Relaxed surfaces of Mn2Zn2Nb2O9 (P-3c1)

Miller indices refer to the conventional cell with roughly a = 5.3 Å, c = 14.1 Å. A slab's termination, or an adsorbate's site, needn't be the most stable one. Unless it was free, the lattice is the bulk crystal's, which may come from another functional.

A (0001) slab (4 Mn, 4 Nb, 18 O and 4 Zn atoms), relaxed in r2SCAN:
30
Lattice="5.244 0 0 -2.622 4.5415 0 0 0 28.3582" pbc="T T F"
Zn 2.622 1.514 8.114
O 0.771 1.511 8.305
O -1.699 3.118 8.305
O 0.928 4.454 8.305
Nb 0 0 9.111
Mn 0 3.028 9.747
O 1.491 0.002 10.644
O 4.496 1.291 10.644
O 1.878 3.249 10.644
Mn 2.622 1.514 11.479
Nb 0 0 12.18
O 3.528 0.095 13.001
O 0.94 1.439 13.001
O 3.398 3.008 13.001
Zn 0 3.028 13.888
Zn 2.622 1.514 14.47
O -0.776 1.534 15.357
O 1.682 3.103 15.357
O -0.906 4.447 15.357
Nb 0 0 16.178
Mn 0 3.028 16.88
O 0.744 1.292 17.714
O -1.875 3.251 17.714
O 1.131 4.54 17.714
Mn 2.622 1.514 18.612
Nb 0 0 19.246
O 1.694 0.087 20.053
O 4.322 1.423 20.053
O 1.851 3.031 20.053
Zn 0 3.028 20.245

A (10-10) slab (12 Mn, 12 Nb, 54 O and 12 Zn atoms), relaxed in r2SCAN with the first 30 atoms held:
90
Lattice="5.244 0 0 0 14.0968 0 0 0 26.9402" pbc="T T F"
O 0.782 1.178 11.931
O 4.462 8.227 11.931
Zn 2.622 0.259 11.956
Mn 2.622 4.287 11.956
O 0.942 5.87 12.024
Zn 2.622 7.308 11.956
Mn 2.622 11.335 11.956
O 4.302 12.919 12.024
O 4.508 3.524 12.195
O 0.736 10.573 12.195
O 3.521 5.87 13.378
O 1.723 12.919 13.378
Nb 0 1.978 13.47
O 1.473 3.524 13.47
Nb 0 5.071 13.47
Nb 0 9.026 13.47
O 3.771 10.573 13.47
Nb 0 12.119 13.47
O 3.521 1.178 13.562
O 1.723 8.227 13.562
O 4.508 3.524 14.745
O 0.736 10.573 14.745
O 0.942 1.178 14.916
O 4.302 8.227 14.916
Mn 2.622 2.762 14.984
O 0.782 5.87 15.009
Zn 2.622 6.789 14.984
Mn 2.622 9.81 14.984
O 4.462 12.919 15.009
Zn 2.622 13.838 14.984
O 3.687 1.128 7.415
O 1.557 8.177 7.415
O 3.966 5.687 7.496
O 1.278 12.735 7.496
O 2.009 3.522 7.635
Mn 0.199 4.252 7.556
O 3.235 10.57 7.635
Mn 5.045 11.3 7.556
Zn 0.016 0.122 7.719
Zn 5.228 7.171 7.719
Nb 2.771 1.966 8.763
Nb 2.473 9.015 8.763
Nb 2.804 5.018 8.914
O 1.074 5.813 8.85
Nb 2.44 12.066 8.914
O 4.17 12.862 8.85
O 1.042 1.186 8.995
O 4.248 3.467 8.951
O 4.202 8.235 8.995
O 0.996 10.515 8.951
O 2.019 3.545 10.183
O 3.225 10.593 10.183
O 3.617 1.154 10.34
O 1.627 8.203 10.34
Mn 0.143 2.726 10.475
O 3.511 5.877 10.451
Zn 0.074 6.809 10.49
Mn 5.101 9.775 10.475
O 1.733 12.926 10.451
Zn 5.17 13.857 10.49
Zn 0.074 0.24 16.45
Zn 5.17 7.288 16.45
O 3.511 1.172 16.489
Mn 0.143 4.322 16.465
O 1.733 8.22 16.489
Mn 5.101 11.371 16.465
O 3.617 5.894 16.6
O 1.627 12.943 16.6
O 2.019 3.504 16.758
O 3.225 10.552 16.758
O 1.042 5.862 17.946
O 4.202 12.911 17.946
Nb 2.804 2.031 18.026
O 4.248 3.582 17.989
Nb 2.44 9.079 18.026
O 0.996 10.63 17.989
O 1.074 1.236 18.09
O 4.17 8.284 18.09
Nb 2.771 5.082 18.177
Nb 2.473 12.131 18.177
Zn 0.016 6.927 19.221
Zn 5.228 13.975 19.221
O 2.009 3.527 19.305
O 3.235 10.575 19.305
O 3.966 1.362 19.444
Mn 0.199 2.797 19.384
O 1.278 8.41 19.444
Mn 5.045 9.845 19.384
O 3.687 5.92 19.525
O 1.557 12.969 19.525

A (01-12) slab (12 Mn, 12 Nb, 54 O and 12 Zn atoms), relaxed in r2SCAN with the first 34 atoms held:
90
Lattice="5.244 0 0 0 16.7696 0 0 0 27.3884" pbc="T T F"
Mn 2.622 3.141 11.562
Mn 0 11.526 11.562
Mn 0 5.243 12.009
Mn 2.622 13.628 12.009
O 0.899 7.344 12.346
O 1.723 15.729 12.346
O 0.942 1.774 12.363
O 1.68 10.159 12.363
O 1.886 4.731 12.622
O 0.736 13.116 12.622
Nb 2.622 6.722 12.857
Nb 0 15.107 12.857
Zn 2.622 0.602 13.198
Zn 0 8.987 13.198
O 3.404 2.617 13.672
O 4.095 5.422 13.694
O 3.404 8.228 13.717
O 4.462 11.002 13.672
O 3.771 13.807 13.694
O 4.462 16.613 13.717
Zn 0 1.858 14.19
Zn 2.622 10.243 14.19
Nb 2.622 4.122 14.532
Nb 0 12.507 14.532
O 1.886 6.113 14.766
O 0.736 14.498 14.766
O 1.68 0.686 15.025
O 0.899 3.5 15.042
O 0.942 9.071 15.025
O 1.723 11.885 15.042
Mn 0 5.601 15.38
Mn 2.622 13.986 15.38
Mn 2.622 7.703 15.826
Mn 0 16.088 15.826
O 0.964 4.149 7.541
O 1.658 12.534 7.541
Mn 2.57 3.208 8.191
Mn 0.052 11.593 8.191
O 3.494 5.18 8.562
O 4.372 13.565 8.562
O 4.311 2.471 8.818
O 3.555 10.856 8.818
Nb 5.131 4.324 8.994
Nb 2.735 12.709 8.994
Zn 2.502 6.508 9.554
Zn 0.12 14.892 9.554
O 0.724 0.115 9.829
O 1.898 8.5 9.829
O 1.434 2.979 9.881
O 0.666 5.941 9.883
O 1.188 11.364 9.881
O 1.956 14.326 9.883
Zn 0.096 7.809 10.54
Zn 2.526 16.194 10.54
Nb 0.014 1.694 10.615
Nb 2.608 10.079 10.615
O 4.502 3.7 10.992
O 3.364 12.085 10.992
O 3.519 1.04 11.148
O 4.347 9.424 11.148
O 3.578 6.664 11.224
O 4.288 15.048 11.224
O 4.346 1.42 16.24
O 3.578 4.181 16.164
O 3.52 9.805 16.24
O 4.288 12.566 16.164
O 4.502 7.145 16.397
O 3.364 15.53 16.397
Nb 2.608 0.767 16.773
Zn 0.095 3.036 16.848
Nb 0.014 9.151 16.773
Zn 2.527 11.421 16.848
O 0.667 4.904 17.505
O 1.434 7.866 17.508
O 1.955 13.289 17.505
O 1.188 16.25 17.508
O 1.897 2.346 17.559
O 0.725 10.73 17.559
Zn 2.502 4.338 17.833
Zn 0.12 12.722 17.833
Nb 5.131 6.521 18.394
Nb 2.735 14.906 18.394
O 4.311 8.373 18.571
O 3.555 16.758 18.571
O 3.494 5.665 18.826
O 4.372 14.049 18.826
Mn 2.57 7.637 19.197
Mn 0.052 16.022 19.197
O 0.964 6.696 19.847
O 1.658 15.081 19.847

A (10-12) slab (12 Mn, 12 Nb, 54 O and 12 Zn atoms), relaxed in r2SCAN with the first 30 atoms held:
90
Lattice="5.244 0 0 0 16.7696 0 0 0 27.5435" pbc="T T F"
O 1.84 7.567 12.518
O 0.782 15.951 12.518
O 1.723 1.946 12.579
O 0.899 10.331 12.579
O 0.736 4.659 12.7
O 1.886 13.044 12.7
Nb 0 2.668 12.934
Mn 2.622 5.429 12.912
Nb 2.622 11.053 12.934
Mn 0 13.814 12.912
Zn 0 8.352 12.995
Zn 2.622 16.737 12.995
O 4.302 1.212 13.717
O 3.564 9.597 13.717
O 3.771 3.968 13.772
O 4.302 6.724 13.827
O 4.095 12.353 13.772
O 3.564 15.108 13.827
Zn 2.622 7.968 14.548
Zn 0 16.353 14.548
Mn 2.622 2.507 14.631
Nb 0 5.268 14.609
Mn 0 10.892 14.631
Nb 2.622 13.653 14.609
O 0.736 3.277 14.844
O 1.886 11.662 14.844
O 1.84 0.369 15.025
O 1.723 5.99 14.965
O 0.782 8.754 15.025
O 0.899 14.375 14.965
O 2.245 4.932 7.256
O 0.377 13.316 7.256
Nb 2.895 5.094 8.825
Nb 4.971 13.478 8.825
O 4.509 4.087 8.892
O 3.687 6.987 8.907
O 3.357 12.472 8.892
O 4.179 15.372 8.907
Mn 0.172 7.873 9.169
Mn 2.45 16.258 9.169
Zn 0.287 2.513 9.346
Zn 2.335 10.898 9.346
O 0.841 0.671 9.713
O 1.781 9.056 9.713
O 1.357 6.366 9.846
O 1.265 14.751 9.846
O 1.883 3.585 9.871
O 0.739 11.97 9.871
Mn 0.152 4.962 10.725
Mn 2.47 13.346 10.725
Nb 2.759 7.576 10.771
Nb 5.107 15.961 10.771
Zn 2.708 2.165 10.887
Zn 5.158 10.55 10.887
O 3.453 0.201 11.032
O 4.413 8.586 11.032
O 4.55 2.779 11.207
O 3.569 5.847 11.175
O 3.316 11.163 11.207
O 4.297 14.232 11.175
O 4.55 5.157 16.337
O 3.316 13.542 16.337
O 3.569 2.089 16.368
O 4.297 10.474 16.368
O 3.453 7.735 16.511
O 4.413 16.119 16.511
Zn 2.708 5.769 16.655
Zn 5.158 14.154 16.655
Nb 2.76 0.36 16.772
Mn 0.153 2.975 16.818
Nb 5.106 8.744 16.772
Mn 2.469 11.359 16.818
O 1.357 1.571 17.698
O 1.883 4.351 17.673
O 1.265 9.955 17.698
O 0.739 12.736 17.673
O 0.84 7.266 17.831
O 1.782 15.651 17.831
Zn 0.287 5.423 18.198
Zn 2.335 13.808 18.198
Mn 0.173 0.062 18.374
Mn 2.449 8.447 18.374
O 3.688 0.948 18.636
O 4.178 9.333 18.636
Nb 2.895 2.842 18.719
O 4.509 3.849 18.652
Nb 4.971 11.227 18.719
O 3.357 12.234 18.652
O 2.246 3.003 20.288
O 0.376 11.388 20.288

A (01-11) slab (12 Mn, 12 Nb, 54 O and 12 Zn atoms), relaxed in r2SCAN with the first 46 atoms held:
90
Lattice="5.244 0 0 -2.622 14.8103 0 0 0 29.7789" pbc="T T F"
O -1.473 12.848 11.647
O 0.942 7.929 11.713
Zn 0 1.61 12.087
Mn 2.622 6.401 12.134
Nb 0 11.376 12.122
O 1.84 0.743 12.393
O 1.723 10.644 12.455
O -0.736 5.749 12.595
O 0.736 13.24 12.861
O 3.521 8.344 13.002
O 0.782 3.435 13.064
Nb 0 7.612 13.335
Mn 2.622 12.587 13.322
Zn 2.622 2.568 13.369
O -0.942 11.059 13.744
O 1.473 6.14 13.809
O 4.302 1.22 13.874
Zn 2.622 9.711 14.249
Nb 0 4.668 14.283
Mn 0 14.503 14.295
O 3.521 3.935 14.616
O 0.782 8.844 14.554
O -1.886 13.85 14.756
O -0.736 6.531 15.023
O 1.723 1.636 15.163
O 1.84 11.536 15.225
Nb 0 0.903 15.496
Mn 2.622 5.878 15.484
Zn 0 10.669 15.53
O 0.942 4.35 15.905
O 3.564 9.322 16.035
O 1.149 14.241 15.97
Zn 2.622 3.003 16.41
Nb 2.622 12.769 16.444
Mn 0 7.794 16.457
O 4.462 2.136 16.715
O -0.899 12.036 16.777
O 1.886 7.141 16.917
O -1.886 14.632 17.184
O 0.899 9.737 17.324
O 3.404 4.827 17.386
Mn 0 13.979 17.645
Zn 0 3.96 17.692
Nb 2.622 9.004 17.657
O -1.149 7.532 18.131
O 1.68 12.452 18.066
O 3.616 6.531 7.505
Mn -0.023 5.453 7.9
O 1.73 4.578 8.306
O 0.899 7.277 8.737
O 3.627 2.172 8.785
Nb 2.534 6.332 8.956
Zn -0.018 1.299 9.335
O 4.105 4.895 9.517
O -1.279 14.604 9.605
Nb 2.716 3.393 9.821
Zn -0.116 8.22 10.064
Mn 2.528 13.215 10.099
O 3.282 7.699 10.223
O 0.998 2.622 10.305
O 0.743 12.543 10.434
O 1.895 5.25 10.715
O 4.258 0.267 10.851
O -0.742 10.112 10.931
Nb -0.104 14.312 11.1
Mn 0.057 4.474 11.153
Zn 2.706 9.236 11.374
O 3.564 2.999 11.527
O 1.68 2.571 18.252
Zn -0.084 11.145 18.405
Mn -0.057 1.096 18.626
Nb 2.726 6.069 18.679
O 3.363 10.269 18.847
O 0.986 5.303 18.927
O 3.349 0.321 19.064
O 1.879 7.837 19.345
O 4.246 2.948 19.474
O -0.66 12.681 19.556
Mn 0.094 7.166 19.679
Zn 2.738 12.161 19.715
Nb 2.529 2.177 19.958
O 3.901 5.776 20.174
O 1.139 0.675 20.262
Zn 0.018 4.272 20.443
Nb 0.087 14.048 20.823
O 1.617 3.398 20.994
O 1.723 13.103 21.042
O 3.513 0.992 21.473
Mn 0.022 0.117 21.879
O -0.994 13.85 22.274

A (01-13) slab (16 Mn, 16 Nb, 72 O and 16 Zn atoms, net moment 0.8 μB), relaxed in r2SCAN with the first 65 atoms held:
120
Lattice="5.244 0 0 -2.622 19.6047 0 0 0 29.9175" pbc="T T F"
O 1.723 15.537 11.629
O 1.473 2.534 11.693
Mn 0 11.262 11.679
Mn 2.622 13.411 11.707
O -0.899 9.136 11.757
Zn 2.622 17.314 12.146
O -1.84 19.383 12.217
O 3.564 6.372 12.288
Nb 0 15.027 12.251
O 0.736 13.028 12.409
O 4.508 3.42 12.61
O 1.68 10.077 12.731
Nb 0 1.422 12.768
O -0.782 16.671 12.802
Zn 0 18.739 12.874
Mn 2.622 3.038 13.312
Mn 0 5.187 13.34
O 0.899 7.313 13.262
O -1.473 13.914 13.326
O 3.521 0.911 13.39
Zn 0 9.09 13.778
Nb 2.622 6.802 13.884
O -0.782 11.158 13.85
O 1.68 17.752 13.921
O 1.886 4.804 14.042
O 0.736 14.801 14.243
O 0.942 1.852 14.364
O 3.404 8.446 14.435
Nb 0 12.802 14.401
Zn 2.622 10.515 14.506
Mn 2.622 14.418 14.945
O -0.899 18.693 14.895
O 4.095 5.69 14.959
O 1.723 12.292 15.023
Mn 0 16.567 14.973
Zn 2.622 0.866 15.411
O 3.404 2.934 15.483
Nb 2.622 18.183 15.517
O 0.942 9.528 15.554
O -1.886 16.184 15.674
O 1.886 6.577 15.876
Nb 2.622 4.578 16.034
O -0.942 13.233 15.996
O 4.462 0.222 16.067
Zn 0 2.291 16.139
O 3.521 10.469 16.528
Mn 0 6.194 16.577
Mn 2.622 8.343 16.606
O 1.149 17.071 16.592
O 0.899 4.067 16.656
Zn 2.622 12.246 17.044
Nb 0 9.958 17.15
O 1.84 14.314 17.116
O 1.68 1.304 17.187
O -0.736 7.96 17.307
O -1.886 17.957 17.509
O 3.564 5.008 17.629
O 0.782 11.603 17.7
Nb 2.622 15.959 17.666
Zn 0 13.671 17.772
Mn 0 0.118 18.239
O 4.345 2.245 18.16
O 1.473 8.846 18.224
Mn 0 17.574 18.21
O -0.899 15.448 18.288
O 1.651 11.434 7.583
Mn 0.015 10.671 8.388
O -0.897 12.648 8.368
O 1.31 18.776 8.462
O 0.488 16.145 8.946
Nb 2.68 11.978 8.974
Zn 0.011 14.23 9.02
O 0.989 3.21 9.157
O 3.534 10.034 9.179
O 1.707 0.145 9.44
O 1.909 13.726 9.441
Nb 0.054 18 9.49
Zn 2.341 15.751 9.678
Mn 2.457 1.961 9.943
O 3.568 4.4 9.943
O -1.893 17.373 10.003
Mn 2.549 19.374 9.976
O 1.174 10.775 10.082
Nb -0.081 3.629 10.525
O 1.895 7.932 10.588
O 4.425 1.627 10.693
Zn 2.502 5.789 10.686
O -0.975 14.583 10.737
Nb 2.627 9.631 10.986
O 3.357 11.714 11.01
O 0.667 5.417 11.15
O 0.949 18.29 11.154
Zn 0.108 7.414 11.38
Zn 0.098 3.974 18.502
Nb 2.61 1.763 18.842
O -1.602 12.633 18.799
O 0.657 5.95 18.865
O 0.733 19.278 18.96
Zn 2.531 5.645 19.167
O -0.846 9.751 19.224
O 1.871 3.419 19.305
O 1.711 16.318 19.314
Nb -0.061 7.731 19.363
Mn 0.078 11.436 19.778
O 1.143 0.619 19.855
O 3.505 7.111 19.942
O 0.741 13.685 19.858
Mn 2.506 9.319 19.983
Nb 2.51 13.091 20.231
Zn -0.296 15.352 20.253
O -0.71 17.314 20.532
O 1.958 11.311 20.677
Zn 2.644 17.257 20.698
O 3.483 1.418 20.779
O 0.938 8.25 20.766
Nb 0.015 19.188 21.011
O -1.793 14.368 21.163
Mn -0.016 0.894 21.551
O 1.667 18.522 21.67
O 1.573 0.081 22.393

A (10-13) slab (16 Mn, 16 Nb, 72 O and 16 Zn atoms), relaxed in r2SCAN with the first 50 atoms held:
120
Lattice="5.244 0 0 2.622 19.6047 0 0 0 28.4174" pbc="T T F"
O 0.899 1.129 11.691
Zn 5.244 3.151 11.668
O 3.771 7.602 11.76
O 6.143 14.075 11.828
Zn 5.244 12.054 11.851
O 1.84 3.828 12.288
Mn 2.622 6.002 12.318
O 4.302 10.294 12.35
Nb 2.622 14.715 12.318
O 7.13 16.713 12.475
O 5.98 6.716 12.677
Nb 5.244 8.714 12.834
O 3.564 13.134 12.802
Mn 5.244 17.427 12.834
O 6.026 19.6 12.864
O 1.723 9.353 13.324
Zn 2.622 11.375 13.3
O 4.095 15.827 13.392
Zn 5.244 0.674 13.484
O 4.345 2.695 13.461
O 6.026 12.053 13.921
Nb 2.622 3.334 13.95
Mn 5.244 14.226 13.951
O 3.564 18.519 13.983
O 3.358 5.332 14.108
O 7.13 14.94 14.309
O 1.68 1.754 14.435
Mn 5.244 6.047 14.467
O 4.462 8.22 14.496
Nb 2.622 16.939 14.467
Zn 5.244 19.599 14.933
O 1.149 4.446 15.025
O 6.143 17.578 14.956
Zn 2.622 8.898 15.117
O 3.521 10.919 15.094
O 4.462 0.672 15.554
Mn 5.244 2.846 15.584
O 1.68 7.138 15.616
Nb 5.244 11.558 15.583
O 4.508 13.557 15.741
O 3.358 3.56 15.942
Nb 2.622 5.558 16.1
O 6.186 9.978 16.067
Mn 2.622 14.271 16.099
O 3.404 16.444 16.129
O 4.345 6.197 16.589
Zn 5.244 8.219 16.566
O 6.717 12.67 16.658
Zn 5.244 17.122 16.75
O 4.345 19.144 16.727
O 4.912 1.84 7.443
O 1.096 4.844 7.366
O 5.831 18.351 7.385
Mn 3.347 0.672 7.685
Nb 5.265 3.58 8.131
O 6.659 11 8.349
Zn 2.54 5.796 8.408
O 3.536 4.091 8.532
O 3.489 16.982 8.557
Zn 2.6 15.321 8.861
O 4.167 6.75 9.021
O 1.954 13.588 8.986
Nb 5.14 17.73 8.955
O 1.935 0.291 9.116
Mn 5.411 9.887 9.277
O 6.055 16.119 9.414
O 3.542 10.066 9.526
Nb 2.573 11.813 9.544
Mn 5.341 0.92 9.617
O 0.862 3.059 9.716
O 4.396 12.579 10.003
Zn 5.373 14.253 9.969
O 1.586 5.804 10.136
O 6.749 18.96 10.054
Zn 2.677 3.798 10.385
Nb 5.13 6.565 10.572
O 3.62 1.986 10.671
O 5.955 8.501 10.724
O 3.445 15.297 10.738
Mn 2.618 17.414 10.729
O 4.522 18.122 10.99
Mn 2.65 9.181 11.092
Nb 2.632 0.439 11.184
O 4.273 4.9 11.19
O 1.784 11.392 11.223
Nb 5.234 0.229 17.233
O 3.46 8.881 17.195
O 6.215 15.373 17.228
Mn 2.594 11.092 17.325
O 0.723 2.151 17.428
Mn 2.627 2.86 17.689
O 1.798 4.976 17.679
O 4.533 11.772 17.694
O 6.868 18.287 17.747
Nb 5.358 13.707 17.845
Zn 2.567 16.475 18.033
O 3.658 14.468 18.282
O 3.739 1.313 18.363
Zn 5.115 6.019 18.449
O 6.092 7.694 18.415
O 4.382 17.213 18.702
Mn 5.147 19.352 18.8
Nb 2.671 8.46 18.874
O 1.702 10.206 18.891
O 4.433 4.153 19.003
Mn 5.077 10.384 19.14
O 0.687 0.378 19.302
O 3.29 6.685 19.431
O 6.321 13.522 19.396
Nb 5.348 2.543 19.463
Zn 2.644 4.952 19.557
O 1.755 3.291 19.861
O 6.952 16.182 19.885
Zn 2.704 14.476 20.009
O 3.828 9.272 20.068
Nb 5.224 16.693 20.286
Mn 7.141 19.601 20.732
O 4.657 1.922 21.032
O 5.576 18.433 20.974
O 4.148 15.428 21.051
